Relaxed structures: P-3m1 MgCl2(0001) on Pnma Bi2S3(100)

12 cells of MgCl2(0001) on 3 of Bi2S3(100), with [1-210] along [001]; the film is strained by +2.4% and −4.5% in the plane and +1.0% along its normal. The learned potential PET-MAD placed the film on the substrate, for up to three pairs of terminations. DFT then relaxed up to 6 Å on each side of the interface, with the rest of the substrate held and the rest of the film rigid, and the same atoms of each slab alone.

The interface (48 Bi, 96 Cl, 48 Mg and 72 S atoms), relaxed in r2SCAN+rVV10:
264
Lattice="0 11.1017 0 -11.9586 0 0 0 0 60.48" pbc="T T F"
S -10.97 2.112 7.539
S -6.983 2.112 7.539
S -2.997 2.112 7.539
Bi -8.978 0.486 8.298
Bi -4.991 0.486 8.298
Bi -1.005 0.486 8.298
S -8.979 5.05 8.497
S -4.992 5.05 8.497
S -1.006 5.05 8.497
S -10.969 9.658 9.518
S -6.982 9.658 9.518
S -2.996 9.658 9.518
Bi -10.972 3.841 9.711
Bi -6.985 3.841 9.711
Bi -2.999 3.841 9.711
Bi -8.975 7.551 10.286
Bi -4.989 7.551 10.286
Bi -1.002 7.551 10.286
S -8.977 1.465 10.642
S -4.99 1.465 10.642
S -1.004 1.465 10.642
S -10.97 6.193 11.467
S -6.983 6.193 11.467
S -2.997 6.193 11.467
Bi -10.969 10.809 11.872
Bi -6.982 10.809 11.872
Bi -2.996 10.809 11.872
S -8.975 9.006 12.517
S -4.989 9.006 12.517
S -1.002 9.006 12.517
S -10.962 3.408 13.331
S -6.976 3.408 13.331
S -2.99 3.408 13.331
Bi -8.969 5.189 13.944
Bi -4.983 5.189 13.944
Bi -0.997 5.189 13.944
S -8.969 0.631 14.381
S -4.983 0.631 14.381
S -0.997 0.631 14.381
S -10.962 6.979 15.213
S -6.976 6.979 15.213
S -2.99 6.979 15.213
Bi -10.962 1.936 15.604
Bi -6.976 1.936 15.604
Bi -2.99 1.936 15.604
Bi -8.969 9.166 15.935
Bi -4.983 9.166 15.935
Bi -0.997 9.166 15.935
S -8.969 4.123 16.326
S -4.983 4.123 16.326
S -0.997 4.123 16.326
S -10.962 10.471 17.158
S -6.976 10.471 17.158
S -2.99 10.471 17.158
Bi -10.962 5.913 17.595
Bi -6.976 5.913 17.595
Bi -2.99 5.913 17.595
S -8.969 7.694 18.208
S -4.983 7.694 18.208
S -0.997 7.694 18.208
S -10.962 2.143 19.021
S -6.976 2.143 19.021
S -2.99 2.143 19.021
Bi -8.969 0.362 19.634
Bi -4.983 0.362 19.634
Bi -0.997 0.362 19.634
S -8.969 4.92 20.071
S -4.983 4.92 20.071
S -0.997 4.92 20.071
S -10.962 9.674 20.902
S -6.976 9.674 20.902
S -2.99 9.674 20.902
Bi -10.962 3.615 21.293
Bi -6.976 3.615 21.293
Bi -2.99 3.615 21.293
Bi -8.969 7.487 21.625
Bi -4.983 7.487 21.625
Bi -0.997 7.487 21.625
S -8.969 1.428 22.016
S -4.983 1.428 22.016
S -0.997 1.428 22.016
S -10.962 6.182 22.848
S -6.976 6.182 22.848
S -2.99 6.182 22.848
Bi -10.962 10.739 23.284
Bi -6.976 10.739 23.284
Bi -2.99 10.739 23.284
S -8.969 8.958 23.898
S -4.983 8.958 23.898
S -0.997 8.958 23.898
S -10.945 3.438 24.695
S -6.954 3.438 24.694
S -2.97 3.437 24.697
Bi -8.944 5.233 25.339
Bi -4.956 5.241 25.339
Bi -0.975 5.241 25.34
S -8.951 0.668 25.728
S -4.962 0.652 25.744
S -0.98 0.652 25.742
S -10.946 7.005 26.557
S -6.955 7.006 26.556
S -2.971 6.989 26.562
Bi -10.943 1.988 26.925
Bi -6.961 1.988 26.925
Bi -2.971 1.986 26.927
Bi -8.951 9.377 27.426
Bi -4.962 9.378 27.457
Bi -0.981 9.377 27.457
S -8.95 4.106 27.715
S -4.973 4.105 27.714
S -0.965 4.105 27.715
S -10.943 10.584 28.68
S -6.96 10.585 28.68
S -2.971 10.594 28.687
Bi -10.943 6.042 28.908
Bi -6.961 6.042 28.907
Bi -2.973 6.008 28.909
S -8.951 7.727 29.572
S -4.95 7.668 29.603
S -0.995 7.668 29.604
Cl -11.915 1.301 32.539
Cl -5.947 1.302 32.535
Cl -2.957 3.17 32.515
Cl -8.932 3.175 32.555
Cl -11.921 5.029 32.567
Cl -5.966 5.022 32.563
Cl -2.963 6.849 32.597
Cl -5.985 8.709 32.642
Cl -8.933 10.533 32.588
Cl -2.958 10.532 32.555
Cl -8.937 6.819 32.711
Cl -11.887 8.7 32.653
Mg -7.959 1.29 33.923
Mg -1.979 1.29 33.9
Mg -10.952 3.144 33.934
Mg -4.969 3.143 33.915
Mg -4.967 10.556 33.949
Mg -7.958 4.989 34.032
Mg -1.986 5.002 33.958
Mg -4.978 6.871 33.985
Mg -7.962 8.718 34.038
Mg -1.971 8.719 33.968
Mg -10.938 10.561 33.973
Mg -10.949 6.862 34.057
Cl -9.964 1.319 35.333
Cl -3.98 1.316 35.308
Cl -6.968 3.131 35.334
Cl -1.014 3.144 35.308
Cl -4.005 4.981 35.329
Cl -1.004 10.583 35.348
Cl -9.996 4.959 35.388
Cl -6.964 6.837 35.409
Cl -1.026 6.84 35.377
Cl -9.965 8.724 35.424
Cl -3.979 8.714 35.361
Cl -6.967 10.593 35.37
Cl -6.087 1.304 38.455
Cl -0.108 1.304 38.455
Cl -9.077 3.154 38.455
Cl -3.097 3.154 38.455
Cl -6.087 5.004 38.455
Cl -0.108 5.004 38.455
Cl -9.077 6.854 38.455
Cl -3.097 6.854 38.455
Cl -6.087 8.705 38.455
Cl -0.108 8.705 38.455
Cl -9.077 10.555 38.455
Cl -3.097 10.555 38.455
Mg -8.094 1.304 39.838
Mg -2.115 1.304 39.838
Mg -11.084 3.155 39.838
Mg -5.105 3.155 39.838
Mg -8.094 5.005 39.838
Mg -2.115 5.005 39.838
Mg -11.084 6.855 39.838
Mg -5.105 6.855 39.838
Mg -8.094 8.705 39.838
Mg -2.115 8.705 39.838
Mg -11.084 10.556 39.838
Mg -5.105 10.556 39.838
Cl -10.103 1.303 41.22
Cl -4.123 1.303 41.22
Cl -7.113 3.154 41.22
Cl -1.134 3.154 41.22
Cl -10.103 5.004 41.22
Cl -4.123 5.004 41.22
Cl -7.113 6.854 41.22
Cl -1.134 6.854 41.22
Cl -10.103 8.705 41.22
Cl -4.123 8.705 41.22
Cl -7.113 10.555 41.22
Cl -1.134 10.555 41.22
Cl -6.087 1.304 44.356
Cl -0.108 1.304 44.356
Cl -9.077 3.154 44.356
Cl -3.097 3.154 44.356
Cl -6.087 5.004 44.356
Cl -0.108 5.004 44.356
Cl -9.077 6.854 44.356
Cl -3.097 6.854 44.356
Cl -6.087 8.705 44.356
Cl -0.108 8.705 44.356
Cl -9.077 10.555 44.356
Cl -3.097 10.555 44.356
Mg -8.094 1.304 45.739
Mg -2.115 1.304 45.739
Mg -11.084 3.155 45.739
Mg -5.105 3.155 45.739
Mg -8.094 5.005 45.739
Mg -2.115 5.005 45.739
Mg -11.084 6.855 45.739
Mg -5.105 6.855 45.739
Mg -8.094 8.705 45.739
Mg -2.115 8.705 45.739
Mg -11.084 10.556 45.739
Mg -5.105 10.556 45.739
Cl -10.103 1.303 47.121
Cl -4.123 1.303 47.121
Cl -7.113 3.154 47.121
Cl -1.134 3.154 47.121
Cl -10.103 5.004 47.121
Cl -4.123 5.004 47.121
Cl -7.113 6.854 47.121
Cl -1.134 6.854 47.121
Cl -10.103 8.705 47.121
Cl -4.123 8.705 47.121
Cl -7.113 10.555 47.121
Cl -1.134 10.555 47.121
Cl -6.204 1.304 50.196
Cl -0.225 1.304 50.196
Cl -9.194 3.154 50.196
Cl -3.214 3.154 50.196
Cl -6.204 5.005 50.196
Cl -0.225 5.005 50.196
Cl -9.194 6.855 50.196
Cl -3.214 6.855 50.196
Cl -6.204 8.705 50.196
Cl -0.225 8.705 50.196
Cl -9.194 10.555 50.196
Cl -3.214 10.555 50.196
Mg -8.218 1.306 51.576
Mg -2.238 1.306 51.576
Mg -11.207 3.156 51.576
Mg -5.228 3.156 51.576
Mg -8.218 5.007 51.576
Mg -2.238 5.007 51.576
Mg -11.207 6.857 51.576
Mg -5.228 6.857 51.576
Mg -8.218 8.707 51.576
Mg -2.238 8.707 51.576
Mg -11.207 10.558 51.576
Mg -5.228 10.558 51.576
Cl -10.229 1.305 52.965
Cl -4.25 1.305 52.965
Cl -7.239 3.155 52.965
Cl -1.26 3.155 52.965
Cl -10.229 5.005 52.965
Cl -4.25 5.005 52.965
Cl -7.239 6.855 52.965
Cl -1.26 6.855 52.965
Cl -10.229 8.706 52.965
Cl -4.25 8.706 52.965
Cl -7.239 10.556 52.965
Cl -1.26 10.556 52.965

The strained slab of P-3m1 MgCl2(0001) alone (96 Cl and 48 Mg atoms), relaxed in r2SCAN+rVV10:
144
Lattice="0 11.1017 0 -11.9586 0 0 0 0 33.6" pbc="T T F"
Cl -11.922 1.3 6.617
Cl -5.944 1.299 6.615
Cl -8.933 3.151 6.617
Cl -2.953 3.15 6.617
Cl -11.923 5.001 6.617
Cl -5.943 5.001 6.617
Cl -8.933 6.851 6.616
Cl -2.951 6.851 6.616
Cl -11.922 8.701 6.615
Cl -5.944 8.703 6.615
Cl -8.932 10.551 6.616
Cl -2.954 10.551 6.618
Mg -7.957 1.303 8.007
Mg -1.977 1.303 8.007
Mg -10.946 3.154 8.007
Mg -4.966 3.152 8.008
Mg -7.955 5.003 8.008
Mg -1.976 5.003 8.007
Mg -10.945 6.854 8.007
Mg -4.965 6.855 8.007
Mg -7.956 8.704 8.008
Mg -1.976 8.703 8.008
Mg -10.945 10.554 8.008
Mg -4.966 10.555 8.008
Cl -9.968 1.302 9.389
Cl -3.987 1.301 9.39
Cl -6.978 3.152 9.389
Cl -0.999 3.152 9.388
Cl -9.968 5.003 9.386
Cl -3.988 5.002 9.388
Cl -6.977 6.853 9.388
Cl -0.998 6.852 9.388
Cl -9.968 8.702 9.389
Cl -3.987 8.705 9.389
Cl -6.979 10.553 9.387
Cl -1 10.553 9.387
Cl -6.083 1.301 12.475
Cl -0.104 1.301 12.475
Cl -9.073 3.152 12.475
Cl -3.094 3.152 12.475
Cl -6.083 5.002 12.475
Cl -0.104 5.002 12.475
Cl -9.073 6.852 12.475
Cl -3.094 6.852 12.475
Cl -6.083 8.703 12.475
Cl -0.104 8.703 12.475
Cl -9.073 10.553 12.475
Cl -3.094 10.553 12.475
Mg -8.09 1.302 13.857
Mg -2.111 1.302 13.857
Mg -11.08 3.152 13.857
Mg -5.101 3.152 13.857
Mg -8.09 5.003 13.857
Mg -2.111 5.003 13.857
Mg -11.08 6.853 13.857
Mg -5.101 6.853 13.857
Mg -8.09 8.703 13.857
Mg -2.111 8.703 13.857
Mg -11.08 10.554 13.857
Mg -5.101 10.554 13.857
Cl -10.099 1.301 15.24
Cl -4.119 1.301 15.24
Cl -7.109 3.152 15.24
Cl -1.13 3.152 15.24
Cl -10.099 5.002 15.24
Cl -4.119 5.002 15.24
Cl -7.109 6.852 15.24
Cl -1.13 6.852 15.24
Cl -10.099 8.703 15.24
Cl -4.119 8.703 15.24
Cl -7.109 10.553 15.24
Cl -1.13 10.553 15.24
Cl -6.083 1.301 18.375
Cl -0.104 1.301 18.375
Cl -9.073 3.152 18.375
Cl -3.094 3.152 18.375
Cl -6.083 5.002 18.375
Cl -0.104 5.002 18.375
Cl -9.073 6.852 18.375
Cl -3.094 6.852 18.375
Cl -6.083 8.703 18.375
Cl -0.104 8.703 18.375
Cl -9.073 10.553 18.375
Cl -3.094 10.553 18.375
Mg -8.09 1.302 19.758
Mg -2.111 1.302 19.758
Mg -11.08 3.152 19.758
Mg -5.101 3.152 19.758
Mg -8.09 5.003 19.758
Mg -2.111 5.003 19.758
Mg -11.08 6.853 19.758
Mg -5.101 6.853 19.758
Mg -8.09 8.703 19.758
Mg -2.111 8.703 19.758
Mg -11.08 10.554 19.758
Mg -5.101 10.554 19.758
Cl -10.099 1.301 21.14
Cl -4.119 1.301 21.14
Cl -7.109 3.152 21.14
Cl -1.13 3.152 21.14
Cl -10.099 5.002 21.14
Cl -4.119 5.002 21.14
Cl -7.109 6.852 21.14
Cl -1.13 6.852 21.14
Cl -10.099 8.703 21.14
Cl -4.119 8.703 21.14
Cl -7.109 10.553 21.14
Cl -1.13 10.553 21.14
Cl -6.2 1.302 24.216
Cl -0.221 1.302 24.216
Cl -9.19 3.152 24.216
Cl -3.211 3.152 24.216
Cl -6.2 5.002 24.216
Cl -0.221 5.002 24.216
Cl -9.19 6.853 24.216
Cl -3.211 6.853 24.216
Cl -6.2 8.703 24.216
Cl -0.221 8.703 24.216
Cl -9.19 10.553 24.216
Cl -3.211 10.553 24.216
Mg -8.214 1.304 25.596
Mg -2.234 1.304 25.596
Mg -11.203 3.154 25.596
Mg -5.224 3.154 25.596
Mg -8.214 5.005 25.596
Mg -2.234 5.005 25.596
Mg -11.203 6.855 25.596
Mg -5.224 6.855 25.596
Mg -8.214 8.705 25.596
Mg -2.234 8.705 25.596
Mg -11.203 10.556 25.596
Mg -5.224 10.556 25.596
Cl -10.225 1.302 26.985
Cl -4.246 1.302 26.985
Cl -7.236 3.153 26.985
Cl -1.256 3.153 26.985
Cl -10.225 5.003 26.985
Cl -4.246 5.003 26.985
Cl -7.236 6.853 26.985
Cl -1.256 6.853 26.985
Cl -10.225 8.704 26.985
Cl -4.246 8.704 26.985
Cl -7.236 10.554 26.985
Cl -1.256 10.554 26.985
